Relaxed crystal structures

Pd3S (Cmcm), relaxed in r2SCAN:
{"group": "Cmcm", "cell": {"a": 7.357, "b": 5.353, "c": 6.41}, "sites": [["Pd", "4a", 0, 0, 0], ["Pd", "8g", 0.1942, 0.345, 0.25], ["S", "4c", 0, 0.6918, 0.25]]}

Pd3S (Cmcm), relaxed in r2SCAN-L:
{"group": "Cmcm", "cell": {"a": 7.44, "b": 5.398, "c": 6.437}, "sites": [["Pd", "4a", 0, 0, 0], ["Pd", "8g", 0.1945, 0.345, 0.25], ["S", "4c", 0, 0.6913, 0.25]]}

PdAg2S (Cmcm), relaxed in r2SCAN:
{"group": "Cmcm", "cell": {"a": 8.034, "b": 5.817, "c": 5.948}, "sites": [["Pd", "4a", 0, 0, 0], ["Ag", "8g", 0.1917, 0.3285, 0.25], ["S", "4c", 0, 0.6951, 0.25]]}

Pd2PtS (Cmcm), relaxed in r2SCAN:
{"group": "Cmcm", "cell": {"a": 7.394, "b": 5.29, "c": 6.543}, "sites": [["Pt", "4a", 0, 0, 0], ["Pd", "8g", 0.1911, 0.3406, 0.25], ["S", "4c", 0, 0.6977, 0.25]]}

Pt2AgP (Cmcm), relaxed in r2SCAN:
{"group": "Cmcm", "cell": {"a": 6.948, "b": 5.412, "c": 7.562}, "sites": [["Ag", "4a", 0, 0, 0], ["Pt", "8g", 0.2042, 0.3029, 0.25], ["P", "4c", 0, 0.6394, 0.25]]}

Pd2AgH (Cmcm), relaxed in r2SCAN:
{"group": "Cmcm", "cell": {"a": 8.312, "b": 5.063, "c": 4.718}, "sites": [["H", "4a", 0, 0, 0], ["Pd", "8g", 0.3332, 0.3523, 0.25], ["Ag", "4c", 0, 0.3592, 0.25]]}

Ag2AuSb (Cmcm), relaxed in r2SCAN:
{"group": "Cmcm", "cell": {"a": 8.222, "b": 7.256, "c": 5.552}, "sites": [["Au", "4a", 0, 0, 0], ["Ag", "8g", 0.1779, 0.2954, 0.25], ["Sb", "4c", 0, 0.6685, 0.25]]}

Hg3Bi (P4/mmm), relaxed in r2SCAN:
{"group": "P4/mmm", "cell": {"a": 6.017, "c": 3.293}, "sites": [["Hg", "1a", 0, 0, 0], ["Hg", "2e", 0, 0.5, 0.5], ["Bi", "1d", 0.5, 0.5, 0.5]]}

Hg3Pb (Cmcm), relaxed in r2SCAN:
{"group": "Cmcm", "cell": {"a": 8.601, "b": 8.564, "c": 6.366}, "sites": [["Hg", "4a", 0, 0, 0], ["Hg", "8g", 0.24, 0.2679, 0.25], ["Pb", "4c", 0, 0.5284, 0.25]]}

Hg3Tl (Cmcm), relaxed in r2SCAN:
{"group": "Cmcm", "cell": {"a": 8.637, "b": 8.813, "c": 5.89}, "sites": [["Hg", "4a", 0, 0, 0], ["Hg", "8g", 0.1919, 0.3149, 0.25], ["Tl", "4c", 0, 0.6274, 0.25]]}

Pd3Te (Cmcm), relaxed in r2SCAN:
{"group": "Cmcm", "cell": {"a": 7.594, "b": 6.781, "c": 5.412}, "sites": [["Pd", "4a", 0, 0, 0], ["Pd", "8g", 0.1876, 0.3237, 0.25], ["Te", "4c", 0, 0.6646, 0.25]]}

Pd2PtSe (Cmcm), relaxed in r2SCAN:
{"group": "Cmcm", "cell": {"a": 7.655, "b": 5.478, "c": 6.516}, "sites": [["Pt", "4a", 0, 0, 0], ["Pd", "8g", 0.1924, 0.3131, 0.25], ["Se", "4c", 0, 0.6767, 0.25]]}
